Relaxed structures from a DFT study of one H2O molecule in hydrogenated amorphous silicon nitride (SiN:H) with 20% H (modelled as Si44N62H26)

They can include metastable forms, forms that only their symmetry keeps from distorting, and reference structures, such as a clean host or a free molecule. Many lattices were held, and may come from another functional. Learned potentials proposed many of the starting structures, and made any amorphous part.

A cell of the film with one added H2O (28 H, 62 N, 1 O and 44 Si atoms), relaxed in r2SCAN+rVV10:
135
Lattice="11.4759 -0.229 0.0506 -0.2291 11.1888 0.0693 0.0506 0.0698 11.2441" pbc="T T T"
N 0.895 3.973 0.112
Si 1.271 8.442 0.081
N 10.552 1.546 0.313
H 2.919 1.76 0.275
Si 6.814 8.445 0.341
N 8.274 9.408 0.339
O 4.704 5.425 0.417
N 1.119 6.79 0.515
N 5.549 9.642 0.543
H 0.169 9.264 0.619
H 8.769 4.028 0.67
N 2.81 8.969 0.705
N 9.775 4.134 0.826
N 2.579 1.911 1.222
H 4.241 5.022 1.168
H 6.019 6.632 1.411
Si 1.488 3.226 1.54
H 5.024 1.113 1.676
N 6.599 7.433 1.685
Si 10.388 1.194 1.954
Si 8.781 9.698 2.031
Si 1.237 6.275 2.144
N 4.643 0.349 2.242
N 1.995 4.693 2.343
Si 5.486 10.124 2.253
Si 9.878 4.864 2.39
Si 2.834 8.987 2.444
N 10.264 10.639 2.366
Si 2.93 0.759 2.476
H 9.07 1.595 2.5
N 0.2 2.396 2.507
N 8.275 5.548 2.705
N 11.071 6.12 2.723
N 9.056 8.176 2.76
N 1.811 10.42 2.79
H 4.851 6.297 2.934
Si 7.707 7.142 2.905
N 7.195 10.2 2.872
N 2.2 7.447 2.981
H 2.63 4.623 3.137
N 4.488 8.962 3.09
Si 0.141 10.42 3.448
Si 10.306 7.396 3.655
N 2.458 1.824 3.79
Si 5.142 7.457 3.801
Si 0.78 2.032 4.047
N 9.739 3.984 3.961
H 4.715 0.781 4.243
Si 8.531 5.151 4.338
N 6.782 7.338 4.418
N 11.174 8.716 4.356
H 7.293 1.688 4.514
N 0.366 0.449 4.641
Si 2.537 7.235 4.639
Si 7.423 10.608 4.597
N 6.835 0.851 4.869
N 9.491 6.519 4.898
N 9.216 -0.06 4.982
H 9.723 10.436 5.057
N 4.377 0.778 5.208
H 5.42 4.838 5.204
H 7.406 4.772 5.165
N 4.16 7.089 5.158
N 0.466 3.25 5.256
N 1.751 5.865 5.32
Si 3.054 1.732 5.382
N 2.063 8.721 5.361
Si 10.279 3.576 5.531
N 3.28 3.393 5.795
Si 1.773 4.219 5.837
Si 0.454 8.81 5.885
H 2.751 9.078 6.016
N 7 9.546 5.952
N 8.914 2.648 6.103
Si 7.095 7.833 6.116
Si 5.726 1.114 6.153
Si 4.822 4.015 6.269
Si 0.573 0.389 6.371
Si 9.206 0.98 6.352
Si 9.907 6.416 6.54
N 2.043 1.173 6.641
N 5.98 2.775 6.628
Si 4.332 6.801 6.834
N -0.039 7.406 6.778
N 10.324 4.74 6.887
Si 1.373 6.46 6.907
Si 7.617 3.295 7.114
H 7.5 4.759 7.133
N 8.442 7.158 7.066
N 0.332 9.988 7.082
N 10.712 0.9 7.179
N 5.787 7.56 7.344
N 5.498 -0.006 7.502
N 7.964 0.613 7.454
N 1.435 4.744 7.542
N 4.318 5.162 7.478
N 2.783 7.303 7.5
Si 6.804 10.379 7.48
H 2.271 1.463 7.588
H 8.215 7.157 8.061
Si 11.188 4.301 8.376
Si 2.987 4.794 8.544
H 4.35 1.961 8.682
N 7.953 2.913 8.767
Si 0.216 9.737 8.813
Si 10.782 1.07 8.886
N 7.181 9.454 8.896
Si 5.038 0.705 9.027
Si 5.974 8.143 8.975
Si 7.908 1.246 9.075
H 3.117 3.457 9.134
N 10.887 2.792 9.235
Si 2.811 7.659 9.154
N 0.596 0.212 9.307
N 10.124 8.964 9.392
H 7.584 3.561 9.456
H 10.073 7.95 9.536
N 9.297 0.363 9.626
N 11.252 5.447 9.564
N 4.324 8.396 9.588
N 1.437 8.678 9.587
N 2.634 5.969 9.765
H 2.768 11.101 9.819
Si 8.72 9.84 9.895
N 6.488 0.925 9.958
N 3.735 11.061 10.149
H 0.773 0.305 10.311
N 6.769 7.364 10.277
Si 1.07 5.631 10.578
H 6.346 6.503 10.631
H 6.53 0.254 10.731
Si 4.123 9.559 10.904
H 9.951 1.052 10.989
Si 10.857 3.224 10.979
H 4.023 5.74 11.045

A cell of the film with one added H2O (28 H, 62 N, 1 O and 44 Si atoms), relaxed in r2SCAN+rVV10:
135
Lattice="11.4759 -0.229 0.0506 -0.2291 11.1888 0.0693 0.0506 0.0698 11.2441" pbc="T T T"
N 0.931 3.954 0.105
Si 1.26 8.435 0.084
N 10.576 1.535 0.313
H 2.929 1.755 0.288
N 8.261 9.4 0.34
Si 6.78 8.479 0.368
H 8.849 4.247 0.524
N 1.114 6.785 0.519
H 0.157 9.255 0.625
N 5.525 9.661 0.562
N 2.798 8.973 0.711
N 9.82 4.143 0.825
N 2.592 1.91 1.235
H 6.139 6.577 1.457
Si 1.509 3.229 1.55
H 5.027 1.128 1.712
N 6.609 7.443 1.705
Si 10.397 1.195 1.955
Si 8.784 9.702 2.036
Si 1.244 6.272 2.149
N 4.644 0.359 2.269
Si 5.476 10.137 2.275
N 1.977 4.692 2.369
Si 9.895 4.868 2.388
N 10.266 10.64 2.368
Si 2.929 0.761 2.49
H 9.075 1.596 2.491
N 0.207 2.397 2.507
Si 2.828 8.99 2.451
N 8.288 5.566 2.689
N 11.081 6.131 2.728
N 9.069 8.189 2.772
N 1.809 10.422 2.8
H 4.84 6.302 2.915
Si 7.726 7.159 2.932
N 7.192 10.187 2.876
N 2.204 7.448 2.984
H 2.732 4.656 3.051
N 4.483 8.964 3.098
Si 0.139 10.424 3.458
Si 10.321 7.399 3.659
N 2.458 1.822 3.8
Si 5.136 7.453 3.799
N 9.751 3.993 3.949
Si 0.783 2.035 4.049
H 4.702 0.764 4.255
Si 8.535 5.151 4.323
N 6.776 7.337 4.421
N 11.177 8.721 4.366
H 7.277 1.661 4.51
N 0.363 0.454 4.647
Si 2.535 7.232 4.642
Si 7.425 10.585 4.607
N 6.826 0.822 4.87
N 9.493 6.523 4.893
N 9.218 -0.088 4.991
H 7.4 4.766 5.13
H 9.713 10.394 5.084
N 4.365 0.762 5.221
H 5.431 4.834 5.212
N 4.16 7.079 5.156
N 0.468 3.249 5.255
N 1.746 5.867 5.325
Si 3.051 1.731 5.393
N 2.063 8.716 5.367
Si 10.281 3.566 5.519
N 3.284 3.392 5.795
Si 1.776 4.219 5.83
Si 0.454 8.807 5.894
H 2.751 9.072 6.023
N 7.008 9.527 5.965
N 8.911 2.628 6.052
Si 7.088 7.814 6.13
Si 5.72 1.096 6.156
Si 9.204 0.971 6.348
Si 4.828 4.006 6.272
Si 0.57 0.392 6.377
Si 9.897 6.397 6.537
N 5.98 2.757 6.618
N 2.036 1.18 6.651
Si 4.324 6.793 6.835
N -0.05 7.401 6.785
N 10.329 4.723 6.884
Si 1.37 6.458 6.912
Si 7.624 3.276 7.088
H 7.512 4.736 7.083
N 8.409 7.097 7.065
N 0.337 9.988 7.086
N 10.706 0.896 7.186
N 5.774 7.56 7.354
N 5.497 -0.024 7.509
N 7.959 0.611 7.455
N 1.44 4.737 7.542
N 4.321 5.156 7.478
N 2.781 7.303 7.502
Si 6.809 10.374 7.486
H 2.26 1.476 7.598
H 8.123 6.865 8.017
Si 11.212 4.282 8.363
Si 2.997 4.796 8.553
H 4.352 1.96 8.663
N 7.974 2.906 8.726
Si 0.214 9.74 8.817
Si 10.772 1.066 8.892
N 7.178 9.443 8.906
Si 5.037 0.708 9.026
Si 5.94 8.174 8.969
Si 7.908 1.268 9.075
H 3.122 3.454 9.136
N 10.893 2.789 9.241
Si 2.803 7.652 9.16
N 0.588 0.211 9.316
H 8.033 3.716 9.346
H 10.019 7.961 9.399
N 10.111 8.98 9.374
N 9.288 0.37 9.637
N 11.275 5.423 9.573
N 4.302 8.429 9.584
N 1.426 8.673 9.591
O 8.577 5.523 9.724
N 2.634 5.971 9.756
H 2.758 11.133 9.827
H 9.556 5.636 9.879
Si 8.71 9.849 9.895
N 6.488 0.924 9.95
H 8.081 6.277 10.103
N 3.724 11.087 10.161
H 0.763 0.307 10.321
N 6.661 7.378 10.321
Si 1.11 5.617 10.588
H 6.53 0.272 10.738
H 6.11 6.585 10.653
Si 4.1 9.581 10.91
H 9.954 1.061 10.996
Si 10.889 3.212 10.986

A cell of the film with one added H2O (28 H, 62 N, 1 O and 44 Si atoms), relaxed in r2SCAN+rVV10:
135
Lattice="11.4759 -0.229 0.0506 -0.2291 11.1888 0.0693 0.0506 0.0698 11.2441" pbc="T T T"
N 0.981 3.905 0.082
Si 1.258 8.402 0.083
H 6.414 3.646 0.21
H 2.89 1.722 0.286
N 10.441 1.713 0.315
H 9.72 5.225 0.286
Si 6.807 8.422 0.343
N 8.262 9.396 0.346
H 7.819 4.289 0.428
N 1.095 6.752 0.523
N 5.541 9.614 0.549
H 0.155 9.222 0.626
N 2.796 8.943 0.702
N 9.801 4.318 0.772
N 2.591 1.89 1.244
H 6.261 6.483 1.389
Si 1.498 3.206 1.545
H 5.009 1.089 1.684
N 6.613 7.394 1.682
Si 10.362 1.233 1.93
Si 8.777 9.709 2.027
Si 1.221 6.254 2.161
N 4.636 0.326 2.255
Si 5.476 10.106 2.257
N 10.258 10.662 2.333
N 1.948 4.673 2.38
Si 9.869 4.872 2.421
Si 2.822 8.97 2.44
Si 2.925 0.74 2.493
H 9.061 1.594 2.549
N 0.19 2.398 2.501
N 8.275 5.58 2.729
N 11.061 6.138 2.753
N 9.059 8.201 2.783
N 1.801 10.404 2.794
H 4.848 6.272 2.913
Si 7.714 7.171 2.934
N 7.178 10.181 2.874
N 2.194 7.432 2.977
H 2.704 4.639 3.061
N 4.479 8.939 3.085
Si 0.124 10.426 3.442
Si 10.303 7.407 3.674
N 2.444 1.808 3.8
Si 5.132 7.429 3.788
Si 0.766 2.027 4.042
N 9.715 3.981 3.96
H 4.702 0.776 4.258
Si 8.516 5.165 4.354
N 6.77 7.342 4.424
N 11.165 8.727 4.371
H 7.285 1.676 4.526
N 0.349 0.446 4.638
Si 2.535 7.222 4.631
Si 7.403 10.596 4.601
N 6.817 0.841 4.872
N 9.485 6.525 4.915
N 9.198 -0.078 4.981
N 4.157 7.069 5.15
H 9.7 10.412 5.063
N 4.363 0.774 5.222
H 5.404 4.815 5.193
H 7.395 4.777 5.18
N 0.446 3.244 5.256
N 1.741 5.859 5.313
Si 3.035 1.723 5.393
N 2.058 8.701 5.361
Si 10.261 3.563 5.53
N 3.26 3.385 5.806
Si 1.755 4.215 5.828
Si 0.452 8.803 5.893
H 2.747 9.059 6.016
N 6.981 9.541 5.963
N 8.904 2.631 6.101
Si 7.084 7.831 6.126
Si 5.715 1.109 6.164
Si 4.809 4.002 6.269
Si 0.558 0.372 6.369
Si 9.19 0.961 6.353
N 2.019 1.168 6.647
N 5.969 2.768 6.638
Si 9.899 6.41 6.553
Si 4.329 6.791 6.829
N -0.043 7.395 6.801
N 10.309 4.73 6.89
Si 1.384 6.464 6.893
Si 7.611 3.283 7.129
H 7.496 4.747 7.134
N 8.434 7.154 7.079
N 0.344 9.972 7.091
N 10.688 0.845 7.181
N 5.782 7.544 7.347
N 5.48 -0.01 7.515
N 7.944 0.609 7.458
N 1.413 4.756 7.542
N 4.308 5.154 7.472
N 2.789 7.305 7.493
Si 6.784 10.376 7.491
H 2.243 1.452 7.596
H 8.194 7.142 8.07
Si 11.19 4.23 8.351
Si 2.98 4.785 8.537
H 4.339 1.956 8.707
N 7.96 2.908 8.771
Si 0.207 9.711 8.82
Si 10.77 1.024 8.889
N 7.156 9.454 8.907
Si 5.03 0.7 9.043
Si 5.966 8.125 8.979
Si 7.905 1.248 9.081
H 3.103 3.442 9.112
N 10.914 2.726 9.18
Si 2.808 7.638 9.154
N 0.584 0.176 9.326
N 10.103 8.951 9.386
H 7.648 3.572 9.485
H 10.025 7.938 9.501
N 9.284 0.35 9.636
N 4.318 8.382 9.59
N 1.416 8.636 9.588
N 11.187 5.2 9.718
N 2.599 5.962 9.731
H 2.763 11.093 9.837
Si 8.702 9.834 9.901
N 6.482 0.932 9.975
N 3.731 11.047 10.164
H 0.749 0.269 10.332
N 6.788 7.358 10.269
Si 1.134 5.567 10.611
H 6.58 6.4 10.563
H 6.532 0.238 10.728
Si 10.88 3.366 10.881
Si 4.114 9.537 10.907
H 9.828 1.242 10.995
O 7.008 4.477 11.207

A cell of the film with one added H2O (28 H, 62 N, 1 O and 44 Si atoms), relaxed in r2SCAN+rVV10:
135
Lattice="11.4759 -0.229 0.0506 -0.2291 11.1888 0.0693 0.0506 0.0698 11.2441" pbc="T T T"
N 0.877 3.981 0.112
Si 1.266 8.447 0.074
H 6.663 2.013 0.178
N 10.526 1.559 0.309
H 2.952 1.796 0.285
Si 6.812 8.448 0.335
N 8.273 9.409 0.334
N 1.101 6.801 0.51
N 5.548 9.642 0.535
H 0.173 9.283 0.609
H 8.743 3.885 0.749
N 2.809 8.972 0.699
N 9.741 4.122 0.834
O 6.863 2.588 0.953
N 2.571 1.922 1.22
H 6.127 6.569 1.435
H 7.497 2.094 1.498
Si 1.485 3.241 1.537
N 6.615 7.427 1.676
H 5.084 1.185 1.805
Si 10.398 1.195 1.947
Si 8.783 9.705 2.027
Si 1.229 6.277 2.137
Si 5.479 10.142 2.248
N 4.65 0.369 2.257
N 1.962 4.698 2.361
Si 9.862 4.874 2.381
Si 2.829 8.992 2.438
N 10.265 10.644 2.36
Si 2.934 0.773 2.47
H 9.079 1.589 2.516
N 0.201 2.394 2.502
N 8.266 5.564 2.715
N 11.059 6.127 2.711
N 9.056 8.193 2.767
N 1.814 10.428 2.782
H 4.845 6.308 2.909
Si 7.713 7.158 2.92
N 7.192 10.213 2.861
H 2.747 4.668 3.008
N 2.194 7.453 2.973
N 4.486 8.968 3.077
Si 0.147 10.425 3.444
Si 10.31 7.401 3.651
N 2.457 1.825 3.791
Si 5.131 7.461 3.791
Si 0.781 2.038 4.043
N 9.729 3.99 3.957
H 4.7 0.758 4.249
Si 8.529 5.16 4.343
N 6.771 7.353 4.413
N 11.178 8.721 4.35
H 7.305 1.7 4.537
N 0.365 0.452 4.638
Si 2.529 7.238 4.631
Si 7.418 10.619 4.592
N 6.828 0.862 4.864
N 9.491 6.53 4.896
N 9.211 -0.049 4.975
H 9.724 10.454 5.038
N 4.154 7.089 5.147
N 4.369 0.772 5.217
H 5.419 4.846 5.205
H 7.41 4.793 5.184
N 0.459 3.255 5.251
N 1.743 5.874 5.317
Si 3.051 1.736 5.383
N 2.063 8.727 5.353
Si 10.274 3.582 5.527
N 3.276 3.398 5.793
Si 1.767 4.226 5.825
Si 0.455 8.815 5.881
N 6.993 9.555 5.946
H 2.752 9.078 6.012
Si 5.72 1.124 6.15
N 8.908 2.652 6.101
Si 7.088 7.841 6.111
Si 9.208 0.986 6.349
Si 4.815 4.023 6.268
Si 0.573 0.393 6.367
Si 9.905 6.424 6.538
N 2.038 1.184 6.643
N 5.976 2.782 6.626
Si 4.323 6.804 6.826
N -0.041 7.413 6.778
N 10.315 4.746 6.883
Si 1.373 6.465 6.906
Si 7.611 3.295 7.119
N 8.437 7.168 7.06
N 0.334 9.992 7.077
N 10.712 0.902 7.176
H 7.505 4.759 7.157
N 5.781 7.565 7.335
N 7.965 0.613 7.448
N 5.5 0.009 7.509
N 1.427 4.748 7.534
N 4.311 5.168 7.477
N 2.783 7.315 7.494
Si 6.8 10.383 7.473
H 2.239 1.512 7.584
H 8.211 7.17 8.055
Si 11.183 4.304 8.372
Si 2.977 4.802 8.546
H 4.407 2.001 8.725
N 7.932 2.893 8.77
Si 0.222 9.738 8.808
Si 10.786 1.072 8.883
N 7.172 9.46 8.895
Si 5.046 0.714 9.034
Si 5.962 8.149 8.963
Si 7.92 1.231 9.07
H 3.107 3.457 9.121
N 10.875 2.793 9.23
Si 2.808 7.646 9.156
N 0.599 0.214 9.303
N 10.129 8.957 9.385
H 7.725 3.582 9.485
H 10.087 7.943 9.533
N 9.305 0.352 9.619
N 11.231 5.436 9.574
N 4.322 8.399 9.583
N 1.44 8.682 9.582
N 2.607 5.973 9.749
H 2.773 11.11 9.811
Si 8.728 9.83 9.888
N 6.508 0.895 9.985
N 3.739 11.067 10.145
H 0.782 0.308 10.306
N 6.775 7.372 10.262
Si 1.068 5.636 10.575
H 6.427 6.471 10.581
H 6.548 0.11 10.652
Si 4.117 9.559 10.897
H 9.941 1.052 10.983
Si 10.837 3.243 10.976

A cell of the film with one added H2O (28 H, 62 N, 1 O and 44 Si atoms), relaxed in r2SCAN+rVV10:
135
Lattice="11.0636 -0.2972 -0.3035 -0.2843 11.68 0.162 -0.305 0.1654 11.3436" pbc="T T T"
N 9.335 0.936 0.164
Si 2.913 8.104 0.36
N 4.593 8.73 0.382
N 6.296 4.748 0.592
N 1.02 0.408 0.705
N 1.386 5.245 0.72
N 6.457 0.119 0.814
Si 4.856 1.003 0.917
N 10.382 3.44 0.991
Si 0.953 3.63 0.988
Si 1.72 10.707 1.007
Si 6.754 3.105 1.13
H 9.915 4.332 1.087
H 5.544 5.141 1.165
Si 10.505 8.13 1.226
H 9.155 8.671 1.43
Si 9.578 2.045 1.47
N 3.326 11.511 1.472
H 7.074 9.112 1.673
H 8.978 10.579 1.833
N 2.343 7.466 1.966
N 0.556 9.687 1.998
N 5.49 2.283 2.058
N 1.935 2.721 2.115
N 8.164 2.758 2.128
N 10.632 6.647 2.093
Si 4.938 8.762 2.106
Si 1.14 6.188 2.15
Si 1.187 1.167 2.295
N 6.45 9.42 2.435
H 7.712 5.395 2.516
Si 6.791 11.114 2.48
N 8.454 11.13 2.511
N 10.688 1.233 2.578
H 4.958 7.354 2.586
H 3.759 4.291 3.203
N 3.718 9.5 3.215
Si 3.258 11.209 3.154
N 8.377 5.226 3.276
H 7.812 8.196 3.29
Si 2.408 3.721 3.434
Si 9.499 6.505 3.445
Si 9.817 0.108 3.49
N 1.276 5.06 3.506
N 1.584 11.563 3.487
Si 2.622 8.176 3.557
Si 0.591 10.149 3.641
Si 5.831 1.742 3.702
Si 8.469 3.557 3.707
N 6.746 0.253 3.79
N 4.274 0.752 3.849
N 8.682 7.96 3.779
N 10.285 10.351 4.153
H 3.26 7.156 4.418
N 1.238 8.767 4.442
N 7.21 2.806 4.591
N 10.03 3.47 4.582
N 10.552 6.235 4.768
Si 9.132 9.229 4.823
N 9.215 0.8 4.94
N 2.367 2.756 4.869
Si 0.223 5.014 4.928
H 4.656 9.3 4.999
Si 3.569 1.539 5.133
Si 7.684 -0.01 5.246
H 4.867 3.489 5.255
N 5.022 2.484 5.364
H 6.917 9.416 5.518
N 7.759 10.004 5.455
Si 9.975 2.154 5.743
Si 0.306 7.918 5.669
O 5.033 9.081 5.876
H 4.627 8.236 6.119
N 10.132 8.598 6.063
Si 6.613 2.363 6.166
N 1.262 4.846 6.309
Si 1.832 3.251 6.444
N 3.283 0.637 6.549
H -0.092 11.536 6.474
N 6.857 0.642 6.657
H 2.681 11.351 6.685
H 9.022 2.464 6.843
N 0.465 2.29 6.872
N 1.385 7.515 6.892
H 1.814 10.005 6.864
H 6.787 3.319 7.262
N 3.263 3.177 7.467
Si 10.146 9.565 7.487
N -0.263 11.429 7.474
Si 1.565 5.981 7.559
H 7.853 9.164 7.663
Si 1.696 8.904 7.831
Si 3.521 1.502 7.988
N 3.274 5.985 8.031
Si 0.543 1.143 8.181
H 4.838 9.695 8.162
Si 6.317 0.061 8.329
N 8.602 9.508 8.256
Si 3.691 4.428 8.585
N 3.177 8.709 8.625
H 9.506 1.069 8.747
N 5.153 1.382 8.654
N 0.304 9.175 8.796
N 5.435 10.093 8.89
N 2.118 1.333 9.024
N 0.675 5.763 9.046
N 10.46 1.113 9.119
H -0.205 6.273 9.078
Si 3.65 7.172 9.229
N 5.269 4.25 9.256
H 3.241 9.47 9.31
N 7.591 0.032 9.537
N 5.291 7.153 9.792
Si 8.214 10.158 9.784
Si 5.327 2.616 9.91
N 2.664 4.214 9.928
H 7.444 5.655 9.892
H 0.133 2.95 10.218
Si 6.014 5.536 10.238
Si 2.372 2.543 10.316
Si 5.535 8.884 10.32
Si 0.027 9.42 10.428
Si 1.694 5.546 10.458
N 9.829 10.36 10.458
N 2.633 6.97 10.607
Si 10.399 0.365 10.702
H 10.552 6.841 10.744
N 7.177 9.138 10.766
N 3.966 2.131 10.939
N 6.716 2.508 10.889
N 10.362 7.818 10.927
Si 7.387 0.905 11.031
N 0.831 2.878 10.964
H 7.675 8.321 11.123
N 1.637 9.682 11.136

A cell of the film with one added H2O (28 H, 62 N, 1 O and 44 Si atoms), relaxed in r2SCAN+rVV10:
135
Lattice="11.0636 -0.2972 -0.3035 -0.2843 11.68 0.162 -0.305 0.1654 11.3436" pbc="T T T"
N 9.364 0.999 0.153
Si 2.916 8.099 0.378
N 4.602 8.722 0.39
N 6.282 4.753 0.612
N 1.072 0.42 0.716
N 1.39 5.214 0.717
N 6.479 0.136 0.806
H 9.925 4.272 0.848
Si 4.865 0.993 0.929
Si 0.975 3.603 1.02
Si 1.748 10.702 1.025
Si 6.748 3.11 1.141
N 10.44 3.46 1.167
H 5.538 5.146 1.194
Si 10.521 8.119 1.213
H 9.171 8.664 1.423
Si 9.596 2.052 1.508
N 3.354 11.504 1.498
H 7.073 9.118 1.66
H 8.994 10.598 1.801
N 2.348 7.447 1.973
N 0.563 9.686 1.991
N 5.49 2.279 2.063
N 1.962 2.705 2.13
N 8.159 2.76 2.126
Si 1.137 6.173 2.147
N 10.631 6.638 2.083
Si 4.942 8.762 2.119
Si 1.214 1.151 2.32
N 6.459 9.428 2.429
H 7.691 5.405 2.535
Si 6.805 11.121 2.467
N 8.469 11.144 2.484
N 10.711 1.216 2.593
H 4.982 7.352 2.59
H 3.776 4.292 3.199
N 3.713 9.485 3.202
Si 3.283 11.189 3.179
N 8.362 5.233 3.289
H 7.834 8.206 3.256
Si 2.426 3.73 3.444
Si 9.501 6.5 3.436
Si 9.828 0.089 3.487
N 1.296 5.065 3.52
N 1.603 11.545 3.506
Si 2.645 8.157 3.576
Si 0.604 10.131 3.639
Si 5.836 1.739 3.707
Si 8.468 3.565 3.704
N 6.754 0.252 3.78
N 8.683 7.956 3.771
N 4.284 0.751 3.869
N 10.29 10.332 4.144
H 3.275 7.135 4.433
N 1.244 8.751 4.441
N 7.213 2.798 4.589
N 10.027 3.467 4.574
N 10.55 6.235 4.762
Si 9.14 9.215 4.818
N 9.223 0.779 4.938
N 2.384 2.772 4.88
Si 0.222 5.014 4.928
Si 3.577 1.545 5.147
Si 7.684 -0.01 5.237
H 4.868 3.492 5.289
H 6.906 9.415 5.255
N 5.028 2.486 5.392
N 7.735 9.987 5.421
Si 9.974 2.15 5.73
Si 0.309 7.913 5.67
N 10.13 8.596 6.066
Si 6.627 2.364 6.173
N 1.235 4.852 6.33
Si 1.833 3.267 6.449
H -0.103 11.552 6.444
N 3.282 0.641 6.561
N 6.862 0.635 6.657
H 2.566 11.399 6.702
H 9.014 2.442 6.821
H 1.84 9.995 6.833
N 0.468 2.295 6.856
N 1.387 7.52 6.896
H 6.821 3.316 7.27
N -0.249 11.436 7.446
N 3.247 3.187 7.49
Si 10.165 9.575 7.484
Si 1.524 5.991 7.587
H 7.876 9.167 7.686
Si 1.707 8.912 7.821
Si 3.518 1.511 7.996
N 3.23 5.979 8.079
Si 0.551 1.147 8.156
Si 6.324 0.072 8.339
N 8.623 9.548 8.258
H 4.726 9.755 8.258
Si 3.652 4.424 8.626
N 3.177 8.73 8.647
H 9.529 0.783 8.665
N 5.156 1.395 8.653
N 0.334 9.226 8.795
N 5.431 10.113 8.905
N 2.11 1.325 9.028
H 9.605 2.831 9.039
N 10.417 1.122 9.055
O 9.293 3.761 9.144
H -0.299 5.403 9.058
N 0.653 5.781 9.072
Si 3.646 7.182 9.234
N 5.238 4.258 9.283
H 3.142 9.436 9.396
N 7.607 0.052 9.539
H 8.482 3.685 9.672
N 5.289 7.16 9.798
Si 8.248 10.186 9.798
Si 5.313 2.62 9.92
H 7.422 5.648 9.914
N 2.639 4.177 9.984
H 0.236 3.275 10.21
Si 2.352 2.506 10.344
Si 5.99 5.545 10.257
Si 5.542 8.895 10.329
Si 0.05 9.466 10.427
Si 1.692 5.553 10.465
N 9.863 10.429 10.456
H 10.469 6.898 10.582
N 2.625 6.974 10.606
Si 10.459 0.46 10.692
N 7.194 9.153 10.757
N 3.962 2.102 10.946
N 6.725 2.534 10.882
N 10.396 7.853 10.911
Si 7.412 0.929 11.031
N 0.753 2.816 10.967
H 7.691 8.336 11.115
N 1.666 9.694 11.141

A cell of the film with one added H2O (28 H, 62 N, 1 O and 44 Si atoms), relaxed in r2SCAN+rVV10:
135
Lattice="11.0636 -0.2972 -0.3035 -0.2843 11.68 0.162 -0.305 0.1654 11.3436" pbc="T T T"
N 9.342 0.928 0.168
Si 2.921 8.096 0.378
N 4.601 8.732 0.386
N 6.29 4.742 0.599
N 1.024 0.407 0.708
N 1.393 5.244 0.73
N 6.467 0.115 0.808
Si 4.867 1.001 0.914
N 10.396 3.434 1.005
Si 0.965 3.629 0.993
H 9.911 4.322 1.016
Si 1.732 10.708 1.014
Si 6.76 3.104 1.129
H 5.515 5.109 1.159
Si 10.511 8.12 1.22
H 9.156 8.655 1.421
Si 9.585 2.043 1.473
N 3.332 11.524 1.474
H 7.078 9.109 1.676
H 8.987 10.576 1.837
N 2.352 7.461 1.982
N 0.552 9.685 1.992
N 5.498 2.278 2.055
N 1.94 2.722 2.126
N 8.169 2.758 2.128
N 10.637 6.646 2.101
Si 4.94 8.768 2.113
Si 1.148 6.188 2.159
Si 1.195 1.167 2.298
N 6.458 9.42 2.44
H 7.703 5.399 2.531
Si 6.798 11.116 2.473
N 8.461 11.124 2.516
N 10.694 1.232 2.581
H 4.966 7.359 2.588
H 3.758 4.295 3.212
N 3.713 9.505 3.189
Si 3.272 11.206 3.156
N 8.377 5.228 3.284
H 7.828 8.204 3.27
Si 2.408 3.725 3.445
Si 9.502 6.504 3.444
Si 9.826 0.106 3.491
N 1.275 5.063 3.519
N 1.592 11.559 3.484
Si 2.655 8.176 3.576
Si 0.603 10.143 3.634
Si 5.83 1.743 3.701
Si 8.47 3.556 3.708
N 6.749 0.253 3.784
N 8.683 7.96 3.781
N 4.276 0.76 3.852
N 10.297 10.35 4.151
H 3.284 7.159 4.44
N 1.248 8.765 4.44
N 7.21 2.799 4.589
N 10.027 3.47 4.59
N 10.539 6.239 4.787
Si 9.145 9.232 4.814
N 9.224 0.789 4.949
N 2.369 2.761 4.881
Si 0.223 5.015 4.938
Si 3.57 1.541 5.138
Si 7.683 -0.001 5.236
H 6.909 9.427 5.234
H 4.856 3.49 5.284
N 5.021 2.484 5.381
N 7.737 9.991 5.433
Si 0.323 7.925 5.666
Si 9.977 2.156 5.752
N 10.137 8.607 6.061
Si 6.616 2.366 6.17
N 1.255 4.852 6.318
Si 1.836 3.262 6.456
H -0.09 11.563 6.468
N 3.289 0.638 6.556
N 6.859 0.637 6.652
H 2.562 11.402 6.705
H 9.021 2.455 6.85
N 0.467 2.298 6.881
H 9.242 6.348 6.867
N 1.385 7.515 6.897
H 1.826 9.994 6.853
H 6.808 3.32 7.264
N 3.264 3.192 7.482
Si 10.172 9.582 7.485
N -0.244 11.443 7.468
Si 1.559 5.982 7.579
H 7.86 9.319 7.58
O 9.008 6.182 7.796
Si 1.705 8.9 7.83
Si 3.528 1.515 7.991
N 3.267 5.989 8.049
H 8.775 7.06 8.14
Si 0.555 1.155 8.19
N 8.614 9.504 8.24
H 4.731 9.74 8.242
Si 6.319 0.068 8.329
N 5.165 1.394 8.645
Si 3.702 4.439 8.602
N 3.174 8.726 8.652
H 9.516 1.094 8.759
N 0.319 9.196 8.797
N 5.434 10.103 8.89
N 2.129 1.34 9.029
H -0.312 5.945 9.014
N 10.471 1.113 9.129
N 0.693 5.746 9.059
Si 3.652 7.175 9.237
N 5.291 4.255 9.251
H 3.144 9.435 9.398
N 7.602 0.032 9.527
N 5.294 7.155 9.796
Si 8.223 10.158 9.777
Si 5.345 2.625 9.906
H 7.458 5.669 9.932
N 2.712 4.222 9.972
H 0.139 2.906 10.233
Si 6.025 5.541 10.244
Si 2.395 2.552 10.325
Si 5.536 8.883 10.323
Si 0.042 9.418 10.431
Si 1.702 5.541 10.467
N 9.834 10.354 10.455
N 2.635 6.972 10.615
Si 10.404 0.355 10.708
H 10.549 6.842 10.693
N 7.184 9.138 10.753
N 3.989 2.123 10.933
N 6.732 2.507 10.888
N 10.374 7.813 10.92
Si 7.396 0.903 11.026
N 0.855 2.886 10.966
H 7.68 8.323 11.118
N 1.65 9.681 11.143
